Relaxed surfaces of YFe2B2 (I4/mmm)

Miller indices refer to the conventional cell with roughly a = 3.5 Å, c = 9.3 Å. A slab's termination, or an adsorbate's site, needn't be the most stable one. Unless it was free, the lattice is the bulk crystal's, which may come from another functional.

A (001) slab (16 B, 16 Fe and 8 Y atoms), relaxed in PBEsol:
40
Lattice="5.0464 0 0 0 5.0464 0 0 0 33.9161" pbc="T T F"
Y 2.523 0 8.048
B 0 0 9.227
B 2.523 2.523 9.227
Fe 1.233 1.29 9.989
Fe 3.813 1.29 9.989
Fe 1.233 3.757 9.989
Fe 3.813 3.757 9.989
B 2.523 0 10.788
B 0 2.523 10.94
Y 0 0 12.309
Y 2.523 2.523 12.309
B 0 2.523 13.744
B 2.523 0 13.783
Fe 1.259 1.264 14.632
Fe 3.788 1.264 14.632
Fe 1.259 3.782 14.632
Fe 3.788 3.782 14.632
B 0 0 15.5
B 2.523 2.523 15.5
Y 2.523 0 16.953
Y 0 2.523 16.966
B 0 0 18.42
B 2.523 2.523 18.42
Fe 1.264 1.259 19.287
Fe 3.782 1.259 19.287
Fe 1.264 3.788 19.287
Fe 3.782 3.788 19.287
B 0 2.523 20.137
B 2.523 0 20.176
Y 0 0 21.61
Y 2.523 2.523 21.61
B 2.523 0 22.98
B 0 2.523 23.131
Fe 1.29 1.233 23.931
Fe 3.757 1.233 23.931
Fe 1.29 3.813 23.931
Fe 3.757 3.813 23.931
B 0 0 24.693
B 2.523 2.523 24.693
Y 0 2.523 25.872

A (001) slab (8 B, 8 Fe and 4 Y atoms, net moment 1.3 μB), relaxed in PBEsol with the first 10 atoms held:
20
Lattice="3.5683 0 0 0 3.5683 0 0 0 32.4515" pbc="T T F"
Y 0 0 12.304
B 1.784 1.784 13.769
Fe 1.784 0 14.631
Fe 0 1.784 14.631
B 0 0 15.493
Y 1.784 1.784 16.958
B 0 0 18.423
Fe 1.784 0 19.285
Fe 0 1.784 19.285
B 1.784 1.784 20.147
Y 1.784 1.784 7.855
B 0 0 9.018
Fe 1.784 0 9.958
Fe 0 1.784 9.958
B 1.784 1.784 10.841
Y 0 0 21.638
B 1.784 1.784 23.09
Fe 1.784 0 23.937
Fe 0 1.784 23.937
B 0 0 24.631

A (103) slab (20 B, 20 Fe and 10 Y atoms), relaxed in PBEsol:
50
Lattice="3.5683 0 0 0 14.1858 0 0 0 25.8362" pbc="T T F"
Fe 1.784 6.936 7.795
Fe 0 14.029 7.795
Y 0 2.647 8.345
B 1.784 5.015 8.258
Y 1.784 9.74 8.345
B 0 12.108 8.258
B 1.784 0.483 8.455
B 0 7.576 8.455
Fe 0 5.574 8.805
Fe 1.784 12.667 8.805
Fe 1.784 4.159 9.984
Fe 0 11.252 9.984
B 1.784 2.196 10.437
B 0 9.289 10.437
B 0 4.745 10.635
Y 1.784 7.055 10.586
B 1.784 11.838 10.635
Y 0 14.148 10.586
Fe 0 2.834 11.148
Fe 1.784 9.926 11.148
Fe 1.784 1.526 12.329
Fe 0 8.619 12.329
Y 1.784 4.4 12.918
B 0 6.701 12.852
Y 0 11.493 12.918
B 1.784 13.794 12.852
B 0 2.099 12.984
B 1.784 9.192 12.984
Fe 0 0.181 13.508
Fe 1.784 7.274 13.508
Fe 0 5.967 14.688
Fe 1.784 13.06 14.688
Y 1.784 1.745 15.25
B 0 4.056 15.202
Y 0 8.838 15.25
B 1.784 11.148 15.202
B 1.784 6.604 15.399
B 0 13.697 15.399
Fe 1.784 4.641 15.852
Fe 0 11.734 15.852
Fe 0 3.226 17.031
Fe 1.784 10.319 17.031
B 0 1.224 17.381
B 1.784 8.317 17.381
Y 0 6.153 17.491
Y 1.784 13.246 17.491
B 1.784 3.786 17.578
B 0 10.878 17.578
Fe 1.784 1.864 18.041
Fe 0 8.957 18.041

A (105) slab (28 B, 28 Fe and 14 Y atoms, net moment 1.9 μB), relaxed in PBEsol with the first 30 atoms held:
70
Lattice="3.5683 0 0 0 20.1238 0 0 0 28.0914" pbc="T T F"
B 0 8.944 12.128
B 1.784 19.006 12.128
Fe 0 6.964 12.189
Fe 1.784 17.025 12.189
Y 0 1.142 12.602
Y 1.784 11.204 12.602
Fe 1.784 5.382 13.014
Fe 0 15.444 13.014
B 1.784 3.401 13.075
B 0 13.463 13.075
Fe 0 3.8 13.839
B 0 5.781 13.779
Fe 1.784 13.862 13.839
B 1.784 15.842 13.779
Y 1.784 8.04 14.252
Y 0 18.102 14.252
B 1.784 0.237 14.725
Fe 1.784 2.218 14.665
B 0 10.299 14.725
Fe 0 12.28 14.665
B 0 2.617 15.429
B 1.784 12.679 15.429
Fe 0 0.636 15.49
Fe 1.784 10.698 15.49
Y 1.784 4.876 15.903
Y 0 14.938 15.903
Fe 0 9.116 16.315
Fe 1.784 19.178 16.315
B 0 7.135 16.376
B 1.784 17.197 16.376
Y 1.784 0.814 7.922
B 0 3 8.267
Fe 0 4.947 8.278
Fe 1.784 3.378 8.929
B 1.784 5.378 9.085
Y 0 7.47 9.406
Y 1.784 17.685 9.487
Fe 0 1.67 9.693
B 0 19.769 9.686
Fe 1.784 11.724 9.824
B 1.784 9.759 9.88
Fe 1.784 0.081 10.528
B 1.784 2.077 10.468
Fe 0 10.152 10.533
B 0 12.147 10.582
Y 0 4.322 10.974
Y 1.784 14.313 11.053
B 1.784 6.505 11.341
Fe 0 18.605 11.34
Fe 1.784 8.518 11.368
B 0 16.596 11.386
B 0 19.554 16.975
Fe 1.784 7.556 17.133
Fe 0 17.609 17.138
B 1.784 9.576 17.174
Y 1.784 1.756 17.441
Y 0 11.769 17.529
B 0 3.888 17.891
Fe 1.784 15.971 17.936
Fe 0 5.905 17.957
B 1.784 14.007 18.057
B 0 16.286 18.537
Fe 1.784 4.338 18.65
B 1.784 6.305 18.609
Fe 0 14.373 18.815
Y 0 8.576 19.083
B 1.784 10.698 19.414
Fe 1.784 12.71 19.567
B 0 13.012 20.195
Fe 0 11.09 20.27

A (116) slab (32 B, 32 Fe and 16 Y atoms), relaxed in PBEsol:
80
Lattice="5.0464 0 0 0 17.7717 0 0 0 24.6985" pbc="T T F"
B 0 7.439 7.82
B 0 16.325 7.82
Fe 1.265 0.041 7.879
Fe 3.781 0.041 7.879
Y 0 4.397 7.92
Fe 1.265 8.927 7.879
Fe 3.781 8.927 7.879
Y 0 13.283 7.92
B 0 1.533 8.399
B 0 10.419 8.399
B 2.523 5.098 9.018
Fe 1.296 6.636 8.994
Fe 3.75 6.636 8.994
B 2.523 13.984 9.018
Fe 1.296 15.521 8.994
Fe 3.75 15.521 8.994
Y 2.523 2.121 9.156
B 2.523 8.201 9.231
Y 2.523 11.007 9.156
B 2.523 17.087 9.231
B 0 2.709 10.02
B 0 11.595 10.02
Fe 1.25 4.379 10.316
Fe 3.797 4.379 10.316
B 0 5.92 10.337
Fe 1.25 13.264 10.316
Fe 3.797 13.264 10.316
B 0 14.806 10.337
Y 0 8.798 10.445
Y 0 17.684 10.445
B 2.523 0.749 11.601
B 2.523 9.635 11.601
Fe 1.232 2.281 11.653
Fe 3.814 2.281 11.653
B 2.523 3.793 11.733
Y 2.523 6.699 11.672
Fe 1.232 11.167 11.653
Fe 3.814 11.167 11.653
B 2.523 12.679 11.733
Y 2.523 15.585 11.672
Fe 1.291 0.157 13.045
Fe 3.755 0.157 13.045
Y 0 4.624 13.027
B 0 7.53 12.965
Fe 1.291 9.042 13.045
Fe 3.755 9.042 13.045
Y 0 13.51 13.027
B 0 16.416 12.965
B 0 1.689 13.097
B 0 10.575 13.097
Y 2.523 2.525 14.253
Y 2.523 11.411 14.253
B 2.523 5.404 14.361
Fe 1.274 6.945 14.383
Fe 3.773 6.945 14.383
B 2.523 14.29 14.361
Fe 1.274 15.831 14.383
Fe 3.773 15.831 14.383
B 2.523 8.614 14.679
B 2.523 17.5 14.679
Y 0 0.317 15.542
B 0 3.123 15.467
Y 0 9.203 15.542
B 0 12.009 15.467
Fe 1.227 4.688 15.705
Fe 3.819 4.688 15.705
B 0 6.225 15.681
Fe 1.227 13.574 15.705
Fe 3.819 13.574 15.705
B 0 15.111 15.681
B 2.523 0.904 16.3
B 2.523 9.79 16.3
Fe 1.258 2.397 16.819
Fe 3.788 2.397 16.819
Y 2.523 6.926 16.778
Fe 1.258 11.282 16.819
Fe 3.788 11.282 16.819
Y 2.523 15.812 16.778
B 2.523 3.884 16.878
B 2.523 12.77 16.878
